Relaxed structures from a DFT study of interstitial H near the interface of HfO2/SiO2 on Si(110)

They can include metastable forms and reference structures, such as a clean host or a free molecule. Learned potentials proposed many of the starting structures, and made any amorphous part.

A periodic cell (H5Hf34O130Si122, net moment 1 μB), relaxed in r2SCAN:
291
Lattice="10.8885 0 0 0 11.549 0 -0.6497 0.8591 35.8661" pbc="T T T"
Si 2.403 5.873 0.195
Si 6.689 7.993 0.249
Si 2.549 9.871 0.246
Si 6.757 3.999 0.35
Si 8.011 6.029 0.268
Si 1.173 7.925 0.325
Si 7.881 10.052 0.34
Si 1.2 0.216 0.55
Si 6.468 0.394 0.547
Si 8.073 2.064 0.491
Si 2.481 2.143 0.602
Si 1.071 3.987 0.563
Si 3.921 5.98 2.097
Si 5.299 7.924 2.187
Si 3.869 9.812 2.227
Si 5.367 4.099 2.271
Si 9.304 6.005 2.274
Si 10.705 7.93 2.282
Si 9.289 9.856 2.277
Si 5.175 0.205 2.424
Si 10.734 0.169 2.437
Si 9.409 2.103 2.398
Si 3.964 2.2 2.374
Si 10.651 4.073 2.458
Si 2.567 5.995 4.119
Si 2.531 2.171 4.236
Si 6.657 4.081 4.234
Si 7.988 6.012 4.218
Si 1.172 7.901 4.207
Si 6.598 7.901 4.175
Si 2.545 9.802 4.197
Si 7.969 9.81 4.223
Si 1.233 0.199 4.281
Si 6.626 0.194 4.262
Si 7.972 2.123 4.252
Si 1.191 4.095 4.302
Si 5.27 4.066 6.132
Si 3.891 5.98 6.097
Si 9.347 5.991 6.142
Si 5.255 7.892 6.101
Si 3.912 9.817 6.13
Si 9.344 9.818 6.147
Si 5.255 0.203 6.163
Si 10.712 0.195 6.15
Si 3.912 2.144 6.15
Si 9.354 2.132 6.176
Si 10.711 4.067 6.22
Si 10.726 7.898 6.151
Si 1.211 0.193 8.026
Si 7.969 5.981 8.044
Si 6.595 7.891 8.028
Si 6.614 0.205 8.077
Si 2.555 2.125 8.075
Si 7.982 2.128 8.103
Si 1.195 4.047 8.143
Si 6.622 4.051 8.058
Si 2.559 5.96 8.069
Si 1.216 7.904 8.064
Si 2.567 9.824 8.069
Si 7.956 9.809 8.063
Si 9.395 5.994 9.911
Si 10.677 11.727 9.863
Si 3.877 2.135 10.024
Si 9.385 2.119 10.012
Si 5.295 4.024 10.007
Si 3.903 5.929 10.033
Si -0.156 7.915 9.969
Si 5.235 7.883 9.954
Si 3.899 9.826 10.036
Si 9.332 9.813 9.976
Si 5.257 11.753 9.994
Si -0.181 4.069 10.071
Si 1.106 11.731 11.746
Si 6.839 4.017 11.812
Si 8.076 5.992 11.81
Si 6.689 7.872 11.784
Si 2.352 2.167 11.851
Si 1.23 7.865 11.874
Si 8.017 9.819 11.946
Si 6.656 11.769 11.877
Si 8.099 2.055 11.986
Si 2.531 5.937 11.987
Si 2.504 9.841 11.971
Si 1.014 4.069 12.128
Si 5.354 4.093 13.533
Si 5.133 0.434 13.627
Si 3.809 2.337 13.607
Si 5.367 8 13.68
Si 4.081 9.918 13.747
Si -0.135 11.708 13.703
Si 4.051 6.002 13.805
Si 9.274 5.995 13.817
Si -0.08 7.782 13.787
Si 9.484 9.685 13.839
Si 9.221 1.896 14.116
Si 10.441 3.99 14.158
O 1.237 11.845 14.674
H 5.822 0.697 14.895
H 8.284 6.214 14.911
O 6.343 8.326 14.966
O 3.264 2.776 15.143
O 5.616 3.946 15.208
O 0.841 7.809 15.191
O 3.488 5.474 15.303
O 8.752 9.332 15.289
O 8.235 1.47 15.403
O 3.837 9.698 15.379
O 0.266 4.227 15.664
Si 4.09 4.028 15.847
Si 7.27 9.22 15.931
O 6.837 10.777 16.124
Si 1.249 11.535 16.247
O 0.42 10.155 16.411
Si 7.609 0.576 16.624
Si 0.918 8.622 16.575
Si 3.438 9.909 16.905
O 2.691 11.351 16.947
O 0.502 1.159 17.009
Si -0.109 4.505 17.198
O 2.409 8.68 17.213
O 4.043 3.921 17.442
O 9.427 5.396 17.361
O 7.195 8.477 17.353
O 6.529 1.41 17.53
O 8.786 11.648 17.643
O -0.059 8.01 17.682
O 1.087 5.253 18.005
O 10.429 3.178 18.053
O 4.532 9.919 18.103
Si 0.484 1.93 18.402
O 7.066 5.873 18.648
Si 8.658 5.753 18.714
O 1.945 2.31 19.014
Si 6.521 1.798 19.109
O 8.99 7.328 19.182
Hf 6.864 7.93 19.177
Si 10.489 8.003 19.238
O 7.321 3.16 19.346
Hf 3.655 3.715 19.35
Hf 9.131 11.137 19.493
O -0.1 1.012 19.644
Si 1.27 5.555 19.609
O 4.784 7.9 19.667
Si 4.232 9.477 19.654
O 5.013 2.055 19.755
O 2.857 5.589 19.856
O 7.721 9.621 19.882
O 7.267 0.61 19.976
O 0.603 6.993 19.996
O 10.388 9.445 19.971
O 9.014 4.982 20.097
O 2.735 9.79 20.127
O 0.601 4.377 20.488
O 5.036 4.768 20.507
Hf 7.014 4.546 20.728
O 5.23 10.12 20.752
O 6.712 6.711 21.019
Hf 1.627 1.463 21.068
O 3.006 2.957 21.147
Hf 4.5 6.629 21.407
O 9.046 11.291 21.538
Hf 6.923 10.754 21.599
O 3.193 12.026 21.782
Hf 10.115 4.663 21.928
Hf 4.607 2.1 21.969
O 3.103 7.959 22.025
O 0.738 11.198 21.992
O 6.408 3.054 22.064
O 9.561 7.435 22.091
Hf 2.502 9.994 22.136
Hf 10.006 9.425 22.226
O 8.092 5.018 22.541
O 7.809 9.202 22.595
O 5.678 12.008 22.626
O 9.465 2.868 22.679
O 1.033 2.158 22.829
O 3.416 5.57 22.801
Hf 7.748 7.119 22.812
O 0.959 8.778 22.945
O 0.536 5.548 23.006
O 5.619 7.397 23.105
Hf 10.156 0.874 23.225
Hf 1.801 6.979 23.455
O 3.777 2.881 23.726
Hf 7.603 2.912 23.745
O 3.805 10.022 23.753
O 8.257 0.975 23.905
O 9.806 10.484 23.891
O 6.003 4.685 24.448
Hf 4.036 4.819 24.526
Hf 4.893 8.493 24.611
O 6.309 10.128 24.625
Hf 4.994 11.679 24.571
Hf 1.924 2.289 24.736
O 6.073 1.878 24.799
O 8.357 6.742 24.76
O 3.344 7.127 24.844
O 0.204 1.139 25.012
O 3.149 0.764 25.257
O 2.096 4.272 25.269
O 0.696 6.81 25.372
Hf 8.301 10.55 25.401
O 7.988 3.522 25.645
Hf 7.176 5.45 26.011
O 5.887 7.084 25.998
O 9.755 9.241 26.016
Hf 9.813 7.358 26.127
O 8.88 12.04 26.497
O 3.915 5.41 26.642
O 4.53 9.239 26.596
O 5.293 11.805 26.636
Hf 6.484 2.338 26.739
Hf 1.772 5.677 26.794
O 1.62 2.048 26.885
O 7.398 9.815 27.061
Hf -0.093 12.072 27.051
O 4.428 2.559 27.178
O 8.601 6.145 27.341
Hf 3.276 0.791 27.401
O 6.262 4.271 27.401
Hf 4.478 7.339 27.45
O 1.757 10.84 27.377
O 0.166 4.67 27.58
O 2.463 7.545 27.605
Hf 5.757 10.201 27.908
O -0.111 7.421 27.996
Hf 1.135 9.042 28.259
Hf 4.422 4.177 28.399
O 6.824 1.646 28.533
O -0.409 1.763 28.491
O 2.484 4.558 28.469
O -0.486 10.46 28.469
Hf 1.066 3.045 28.695
O 5.371 8.503 28.935
Hf 9.802 5.677 28.976
O 4.932 6.056 29.016
O 4.312 11.424 29.013
O 2.654 1.83 29.264
O 8.299 4.606 29.726
O 8.039 11.283 29.655
Si 9.51 10.63 29.821
Si 7.321 1.153 29.976
O 1.738 8.955 30.076
O 0.253 4.332 30.166
O 4.714 3.283 30.292
O 9.214 9.151 30.297
Hf 4.117 1.119 30.58
O 8.365 2.179 30.637
Hf 5.378 7.217 30.618
O 9.776 6.73 30.657
O 6.044 0.91 30.931
O -0.475 11.469 30.863
O 7.247 7.51 31.028
Si 8.208 3.732 31.071
Si 8.805 7.89 31.195
O 3.998 8.378 31.364
Si 2.404 8.459 31.483
O 0.454 2.286 31.689
Si 0.082 3.869 31.723
Si 5.226 4.047 31.672
O 4.84 5.585 31.692
O 6.818 3.902 31.873
O 1.81 6.998 31.887
Si -0.231 0.863 32.135
O 9.421 4.071 32.121
O 3.272 11.764 32.109
O 1.144 4.606 32.74
O 9.008 8.351 32.733
O 2.006 9.469 32.67
O 4.452 3.106 32.787
O 9.266 1.089 32.919
Si 2.276 10.994 33.133
O 0.841 11.729 33.116
Si 1.29 6.202 33.181
O -0.19 6.616 33.627
H 2.159 3.598 34.062
Si 9.586 7.692 34.07
Si 4.391 3.098 34.405
Si 8.952 1.17 34.497
O 2.272 6.398 34.472
O 2.717 3.162 34.746
O 2.758 10.936 34.69
O 8.101 2.503 34.881
O 5.07 4.45 34.947
O 8.427 6.905 34.871
H 5.122 8.822 34.933
O 8.197 11.345 34.922
O -0.607 8.84 34.969
O 4.882 1.729 35.073
O -0.505 1.339 35.197
H -0.48 4.632 35.26

A periodic cell (H5Hf34O130Si122, charge -1), relaxed in r2SCAN:
291
Lattice="10.8885 0 0 0 11.549 0 -0.6497 0.8591 35.8661" pbc="T T T"
Si 8.116 6.03 0.223
Si 6.819 8.031 0.24
Si 6.801 4.006 0.319
Si 2.532 9.978 0.271
Si 8.004 10.1 0.343
Si 2.501 6.151 0.351
Si 1.134 8.062 0.42
Si 6.605 0.427 0.521
Si 8.186 2.122 0.514
Si 2.652 2.204 0.514
Si 1.294 4.104 0.473
Si 1.249 0.346 0.591
Si 4.021 6.084 2.193
Si 5.408 8.011 2.188
Si 3.951 9.886 2.203
Si 5.418 4.156 2.277
Si 9.388 6.039 2.264
Si 10.695 8.027 2.345
Si 9.339 9.958 2.325
Si 5.247 0.293 2.387
Si 9.509 2.234 2.419
Si 3.997 2.268 2.41
Si 10.831 4.163 2.394
Si 10.775 0.27 2.463
Si 6.705 4.157 4.242
Si 2.647 6.08 4.175
Si 8.063 6.069 4.209
Si 1.231 7.98 4.224
Si 6.682 7.98 4.18
Si 2.622 9.878 4.186
Si 1.296 0.271 4.295
Si 6.682 0.288 4.252
Si 2.598 2.242 4.289
Si 8.044 2.219 4.26
Si 1.265 4.176 4.311
Si 8.022 9.91 4.259
Si 3.959 6.06 6.144
Si 9.407 6.063 6.145
Si 5.327 7.969 6.108
Si 3.979 9.892 6.128
Si -0.112 0.27 6.164
Si 5.32 0.284 6.161
Si 3.971 2.214 6.184
Si 9.416 2.205 6.187
Si 5.326 4.139 6.152
Si 10.772 4.143 6.222
Si -0.102 7.973 6.168
Si 9.408 9.893 6.171
Si 1.267 0.26 8.045
Si 6.651 7.96 8.041
Si 6.669 0.272 8.084
Si 2.611 2.199 8.097
Si 8.043 2.196 8.115
Si 6.679 4.118 8.078
Si 2.616 6.032 8.103
Si 8.03 6.052 8.051
Si 1.267 7.973 8.084
Si 2.628 9.891 8.075
Si 8.016 9.879 8.087
Si 1.246 4.117 8.154
Si 9.445 6.056 9.923
Si -0.157 11.784 9.883
Si 5.306 0.261 10.004
Si 3.928 2.194 10.045
Si 9.436 2.178 10.03
Si 5.347 4.083 10.026
Si 5.283 7.943 9.963
Si -0.105 7.979 9.988
Si 3.946 9.885 10.049
Si 9.381 9.875 10.004
Si -0.133 4.13 10.082
Si 3.953 5.987 10.061
Si 6.884 4.067 11.836
Si 8.118 6.044 11.817
Si 6.729 7.923 11.793
Si 1.148 11.777 11.772
Si 2.388 2.217 11.861
Si 1.277 7.919 11.893
Si 6.698 11.817 11.891
Si 8.143 2.101 12.002
Si 2.57 5.986 12.008
Si 2.557 9.895 11.992
Si 8.061 9.867 11.971
Si 1.05 4.116 12.141
Si 5.173 0.486 13.642
Si 3.845 2.384 13.608
Si 5.391 4.138 13.555
Si 5.401 8.036 13.686
Si -0.104 11.732 13.727
Si 4.083 6.043 13.823
Si 9.31 6.029 13.823
Si -0.04 7.809 13.799
Si 4.13 9.964 13.779
Si 9.516 9.708 13.872
Si 9.246 1.918 14.138
Si 10.462 4.014 14.166
O 1.268 11.844 14.694
H 5.858 0.795 14.9
H 8.319 6.255 14.912
O 6.392 8.325 14.962
O 3.285 2.821 15.132
O 5.636 3.984 15.227
O 0.884 7.81 15.194
O 3.516 5.514 15.315
O 8.784 9.336 15.312
O 8.25 1.494 15.412
O 3.886 9.735 15.403
O 0.275 4.235 15.67
Si 4.105 4.062 15.865
Si 7.292 9.231 15.945
O 6.849 10.792 16.07
Si 1.258 11.526 16.269
O 0.44 10.138 16.414
Si 7.608 0.582 16.622
Si 0.947 8.61 16.591
Si 3.462 9.921 16.932
O 0.481 1.141 17.008
O 2.697 11.354 16.973
Si -0.138 4.488 17.204
O 2.442 8.677 17.21
O 9.392 5.372 17.339
O 4.032 3.931 17.449
O 7.186 8.506 17.364
O 6.509 1.39 17.521
O 8.773 11.63 17.633
O -0.031 7.98 17.681
O 10.387 3.15 18.03
O 1.051 5.232 18.014
O 4.548 9.928 18.13
Si 0.444 1.91 18.407
O 7.027 5.872 18.605
Si 8.616 5.738 18.69
O 1.905 2.292 19.006
Si 6.48 1.768 19.112
O 8.967 7.31 19.142
Hf 6.824 7.913 19.189
Si 10.468 7.971 19.232
O 7.283 3.13 19.334
Hf 3.626 3.678 19.362
Hf 9.088 11.095 19.494
O -0.144 0.988 19.638
Si 1.227 5.512 19.625
O 4.743 7.87 19.65
O 4.969 2.023 19.738
Si 4.22 9.452 19.675
O 2.811 5.546 19.868
O 10.368 9.417 19.95
O 7.701 9.586 19.899
O 7.224 0.573 19.97
O 0.562 6.953 20.004
O 8.965 4.963 20.069
O 2.722 9.781 20.121
O 0.542 4.326 20.475
O 4.997 4.752 20.488
Hf 6.967 4.519 20.715
O 5.229 10.06 20.777
O 6.679 6.691 20.991
Hf 1.58 1.429 21.08
O 2.966 2.925 21.146
Hf 4.446 6.6 21.422
O 9.02 11.257 21.52
Hf 6.897 10.745 21.641
O 3.143 11.993 21.79
Hf 10.054 4.63 21.916
Hf 4.544 2.075 22.02
O 6.349 3.021 22.033
O 3.043 7.921 21.996
O 0.695 11.154 21.971
O 9.514 7.399 22.064
Hf 2.457 9.955 22.14
Hf 9.976 9.387 22.216
O 8.031 4.988 22.514
O 7.791 9.181 22.616
O 5.604 11.964 22.616
O 9.411 2.844 22.671
O 0.977 2.112 22.828
O 3.361 5.528 22.795
Hf 7.699 7.093 22.799
O 0.914 8.736 22.942
O 0.486 5.501 22.98
O 5.572 7.368 23.083
Hf 10.095 0.839 23.207
Hf 1.742 6.932 23.459
O 3.695 2.84 23.74
Hf 7.532 2.862 23.724
O 8.165 0.92 23.802
O 3.734 9.961 23.756
O 9.781 10.451 23.87
O 5.913 4.627 24.414
Hf 3.952 4.788 24.551
Hf 4.84 8.434 24.63
O 6.24 10.062 24.575
Hf 4.929 11.617 24.577
O 5.987 1.831 24.745
O 8.283 6.689 24.723
Hf 1.85 2.225 24.783
O 3.297 7.076 24.814
O 0.116 1.096 24.994
O 3.084 0.687 25.251
O 2.013 4.205 25.279
O 0.65 6.727 25.343
Hf 8.239 10.418 25.353
O 7.897 3.46 25.621
Hf 7.098 5.389 25.993
O 5.794 7.006 25.979
O 9.721 9.144 25.96
Hf 9.762 7.261 26.1
O 8.802 11.91 26.423
O 4.477 9.178 26.61
O 5.279 11.742 26.616
Hf 6.357 2.296 26.701
O 3.804 5.354 26.657
Hf 1.641 5.56 26.846
O 1.529 1.922 26.896
O 7.333 9.651 26.978
Hf -0.167 11.946 27.002
O 4.317 2.489 27.156
O 6.131 4.232 27.349
O 8.519 6.076 27.284
Hf 3.194 0.696 27.409
O 1.671 10.727 27.363
O 0.048 4.537 27.533
Hf 4.406 7.265 27.464
O 2.399 7.464 27.614
O -0.146 7.293 27.946
Hf 5.755 10.12 27.916
Hf 1.071 8.944 28.256
O 10.335 1.631 28.4
Hf 4.306 4.107 28.404
O 10.286 10.302 28.449
O 6.698 1.672 28.504
O 2.36 4.384 28.458
Hf 0.9 2.888 28.82
O 5.413 8.397 28.912
Hf 9.7 5.564 28.963
O 4.796 5.987 29.041
O 4.272 11.338 28.982
O 2.563 1.682 29.241
O 7.864 11.198 29.434
O 8.152 4.519 29.649
Si 9.298 10.472 29.732
Si 7.224 1.082 29.893
O 0.095 4.331 30.06
O 1.712 8.907 30.062
O 8.85 9.035 30.223
O 4.577 3.22 30.304
Hf 4.072 1.071 30.549
O 8.291 2.065 30.555
O 9.68 6.68 30.593
Hf 5.325 7.15 30.647
O 5.991 0.812 30.887
O 10.12 11.244 30.875
Si 8.118 3.628 30.996
O 0.227 2.144 31.097
O 7.158 7.354 31.247
Si 8.713 7.783 31.22
O 4.035 8.461 31.317
Si 2.437 8.514 31.474
Si 0.057 3.806 31.703
Si 5.13 3.977 31.69
O 4.78 5.529 31.697
O 6.722 3.784 31.796
Si -0.34 0.844 31.909
O 9.319 3.96 32.016
O 1.952 7.063 31.991
O 3.304 11.789 32.128
O 1.991 9.553 32.616
O 9.153 8.267 32.708
O 4.412 3.053 32.829
O 9.298 1.189 32.886
O 0.813 11.84 32.89
H 1.512 4.361 33.021
Si 2.213 11.079 33.08
Si 1.677 6.463 33.465
O 2.124 4.937 33.617
O 0.077 6.659 33.742
Si 9.754 7.662 34.066
Si 4.413 3.022 34.45
Si 9.072 1.238 34.471
O 2.485 7.217 34.689
O 2.618 11.037 34.661
O 8.259 2.57 34.938
O 8.572 6.875 34.868
H 5.239 8.899 34.938
O 8.315 11.415 34.938
O 5.227 1.697 34.951
O 2.93 2.835 35.044
O 5.118 4.408 34.965
O -0.567 8.871 35
O -0.371 1.34 35.155
H -0.369 4.762 35.274

A periodic cell (H5Hf34O130Si122, charge +1), relaxed in r2SCAN:
291
Lattice="10.8885 0 0 0 11.549 0 -0.6497 0.8591 35.8661" pbc="T T T"
Si 2.394 5.883 0.192
Si 6.698 7.958 0.246
Si 6.717 3.963 0.35
Si 8.009 5.978 0.296
Si 1.148 7.928 0.32
Si 2.529 9.875 0.262
Si 2.565 2.144 0.446
Si 7.871 10.026 0.353
Si 1.204 0.242 0.546
Si 6.464 0.373 0.506
Si 8.06 2.052 0.511
Si 1.098 3.961 0.518
Si 3.909 5.974 2.096
Si 5.294 7.911 2.178
Si 3.869 9.803 2.231
Si 5.332 4.076 2.279
Si 9.312 5.978 2.289
Si 10.693 7.92 2.283
Si 9.294 9.851 2.278
Si 5.161 0.209 2.393
Si 10.73 0.172 2.431
Si 9.407 2.106 2.403
Si 3.916 2.185 2.353
Si 10.677 4.058 2.428
Si 2.567 5.992 4.119
Si 6.619 0.192 4.24
Si 2.522 2.161 4.248
Si 6.641 4.076 4.231
Si 7.988 5.999 4.224
Si 1.165 7.896 4.208
Si 6.597 7.897 4.163
Si 2.545 9.798 4.201
Si 7.97 9.813 4.223
Si 1.222 0.19 4.285
Si 7.966 2.124 4.255
Si 1.185 4.09 4.295
Si 5.259 0.205 6.149
Si 3.912 2.14 6.146
Si 5.264 4.066 6.137
Si 3.894 5.983 6.097
Si 9.343 5.992 6.149
Si 5.259 7.896 6.098
Si 3.915 9.819 6.129
Si 9.342 9.816 6.15
Si 10.706 0.198 6.152
Si 9.35 2.134 6.176
Si 10.706 4.071 6.215
Si 10.722 7.899 6.154
Si 1.21 0.198 8.026
Si 6.593 7.895 8.031
Si 6.614 0.21 8.069
Si 2.557 2.135 8.07
Si 7.984 2.135 8.105
Si 1.194 4.055 8.138
Si 6.621 4.056 8.063
Si 2.562 5.969 8.072
Si 7.971 5.989 8.052
Si 1.213 7.908 8.066
Si 2.569 9.828 8.071
Si 7.957 9.815 8.069
Si 9.398 6.003 9.917
Si 10.68 11.734 9.866
Si 3.88 2.143 10.022
Si 9.39 2.129 10.014
Si 5.297 4.032 10.01
Si 3.904 5.936 10.036
Si -0.154 7.925 9.974
Si 5.234 7.891 9.957
Si 3.899 9.833 10.037
Si 9.334 9.822 9.981
Si 5.257 11.76 9.99
Si -0.177 4.078 10.071
Si 1.109 11.738 11.749
Si 2.352 2.175 11.849
Si 6.844 4.025 11.814
Si 8.078 6.001 11.815
Si 6.69 7.881 11.786
Si 1.232 7.875 11.879
Si 8.02 9.827 11.949
Si 6.66 11.778 11.87
Si 8.103 2.063 11.988
Si 2.531 5.947 11.99
Si 2.51 9.851 11.976
Si 1.015 4.077 12.129
Si 5.356 4.102 13.533
Si 5.139 0.447 13.622
Si 3.812 2.346 13.601
Si 5.367 8.008 13.683
Si -0.133 11.712 13.705
Si 4.053 6.011 13.806
Si 9.275 6.003 13.822
Si -0.079 7.787 13.793
Si 9.485 9.691 13.845
Si 4.088 9.931 13.753
Si 9.225 1.901 14.119
Si 10.441 3.998 14.162
O 1.24 11.842 14.672
H 5.841 0.724 14.879
H 8.284 6.222 14.914
O 6.348 8.325 14.966
O 3.262 2.784 15.132
O 5.614 3.954 15.205
O 0.844 7.812 15.192
O 3.486 5.481 15.299
O 8.751 9.338 15.291
O 8.237 1.475 15.402
O 3.845 9.716 15.383
O 0.267 4.234 15.665
Si 4.087 4.034 15.842
Si 7.268 9.226 15.931
O 6.83 10.783 16.111
Si 1.244 11.536 16.247
O 0.417 10.154 16.41
Si 7.603 0.579 16.618
Si 0.921 8.624 16.578
Si 3.438 9.92 16.909
O 0.485 1.161 16.996
O 2.683 11.358 16.953
Si -0.114 4.509 17.2
O 2.413 8.685 17.21
O 4.035 3.925 17.436
O 9.423 5.4 17.361
O 7.192 8.489 17.356
O 6.524 1.413 17.523
O 8.775 11.642 17.639
O -0.055 8.009 17.684
O 10.416 3.18 18.048
O 1.083 5.251 18.011
O 4.532 9.931 18.108
Si 0.467 1.929 18.391
O 7.059 5.871 18.648
Si 8.652 5.752 18.713
O 1.93 2.306 19.002
Si 6.513 1.796 19.103
O 8.983 7.328 19.178
Hf 6.856 7.927 19.176
Si 10.482 8.003 19.237
O 7.314 3.154 19.349
Hf 3.639 3.719 19.34
Hf 9.116 11.132 19.489
O -0.116 1.009 19.634
Si 1.261 5.557 19.615
O 5.001 2.056 19.744
O 4.775 7.901 19.661
Si 4.225 9.478 19.654
O 2.849 5.595 19.86
O 7.708 9.614 19.897
O 7.25 0.603 19.971
O 0.592 6.994 20.003
O 10.376 9.444 19.971
O 9.005 4.981 20.097
O 2.723 9.786 20.118
O 0.592 4.377 20.491
O 5.024 4.761 20.501
Hf 7.004 4.544 20.726
O 5.214 10.115 20.764
Hf 1.613 1.459 21.049
O 6.698 6.71 21.019
O 2.988 2.956 21.134
Hf 4.483 6.624 21.392
O 9.033 11.288 21.535
Hf 6.91 10.751 21.603
O 3.178 12.025 21.774
Hf 4.596 2.099 21.941
Hf 10.1 4.654 21.928
O 3.09 7.956 22.025
O 0.723 11.199 21.981
O 6.392 3.055 22.066
O 9.54 7.433 22.094
Hf 2.48 9.992 22.121
Hf 9.987 9.42 22.223
O 8.077 5.016 22.539
O 7.796 9.204 22.618
O 5.662 12.016 22.62
O 9.438 2.863 22.685
O 1.007 2.166 22.803
O 3.398 5.566 22.789
Hf 7.73 7.111 22.817
O 0.941 8.774 22.935
O 0.515 5.545 23.011
O 5.6 7.38 23.105
Hf 10.134 0.87 23.203
Hf 1.782 6.977 23.444
O 3.768 2.877 23.711
Hf 7.581 2.899 23.75
O 3.774 10.019 23.744
O 8.226 0.953 23.883
O 9.805 10.487 23.889
O 5.992 4.668 24.452
Hf 4.023 4.814 24.506
Hf 4.952 11.678 24.545
Hf 4.864 8.49 24.593
O 6.27 10.126 24.612
Hf 1.904 2.294 24.696
O 6.059 1.864 24.825
O 8.34 6.711 24.769
O 3.316 7.108 24.85
O 0.184 1.151 24.991
O 3.112 0.768 25.234
O 2.086 4.272 25.253
O 0.671 6.819 25.376
Hf 8.265 10.55 25.363
O 7.974 3.505 25.652
Hf 7.15 5.429 26.012
O 5.873 7.075 25.987
O 9.701 9.234 26.002
Hf 9.785 7.357 26.129
O 8.859 12.036 26.463
O 3.914 5.394 26.634
O 4.501 9.231 26.571
O 5.215 11.787 26.611
Hf 6.479 2.3 26.755
Hf 1.774 5.688 26.764
O 1.611 2.052 26.851
Hf -0.126 12.06 27.011
O 7.366 9.859 27.055
O 4.429 2.533 27.24
Hf 3.243 0.783 27.38
O 6.271 4.228 27.429
O 8.564 6.15 27.358
Hf 4.464 7.345 27.429
O 1.73 10.829 27.352
O 0.142 4.712 27.575
O 2.439 7.536 27.595
Hf 5.717 10.223 27.886
O -0.16 7.454 28.017
Hf 1.138 9.039 28.262
O -0.44 1.773 28.432
Hf 4.412 4.194 28.399
O 6.845 1.427 28.485
O 2.463 4.57 28.46
O -0.49 10.468 28.48
Hf 1.053 3.045 28.606
O 5.33 8.52 28.903
Hf 9.764 5.685 28.953
O 4.952 6.068 28.994
O 4.265 11.435 29.009
O 2.588 1.835 29.285
O 8.268 4.621 29.754
O 8.086 11.196 29.814
Si 9.602 10.655 29.876
Si 7.323 1.073 29.977
O 1.826 8.991 30.054
O 0.193 4.193 30.166
O 4.693 3.289 30.295
O 9.551 9.213 30.533
Hf 4.1 1.146 30.561
O 8.348 2.158 30.586
Hf 5.452 7.239 30.571
O 9.813 6.701 30.675
O 7.341 7.655 30.805
O -0.38 11.661 30.802
O 6.024 0.89 30.914
Si 8.162 3.695 31.058
Si 8.882 7.907 31.201
O 4.085 8.393 31.356
Si 2.493 8.487 31.457
Si 0.033 4.009 31.75
Si 5.207 4.042 31.694
O 4.938 5.609 31.664
O 6.794 3.818 31.893
O 1.871 7.047 31.876
O 0.545 2.347 32.056
O 9.376 4.011 32.136
O 3.215 11.879 32.138
Si -0.264 0.78 32.23
H 1.324 2.353 32.645
O 1.127 4.716 32.674
O 2.101 9.493 32.652
O 4.382 3.14 32.791
O 8.872 8.239 32.786
O 9.221 1.048 32.928
Si 1.336 6.275 33.179
Si 2.319 10.998 33.161
O 0.827 11.66 33.164
O -0.152 6.677 33.613
Si 9.565 7.662 34.104
Si 4.314 3.064 34.427
Si 8.93 1.156 34.531
O 2.299 6.47 34.475
O 2.772 10.945 34.718
O 2.741 3.028 34.847
O 8.105 2.497 34.902
O 8.477 6.819 34.944
H 5.146 8.788 34.92
O 8.194 11.324 34.938
O 5.002 1.699 34.976
O 5.042 4.418 34.958
O 10.24 8.85 34.974
O -0.498 1.317 35.166
H -0.482 4.65 35.231
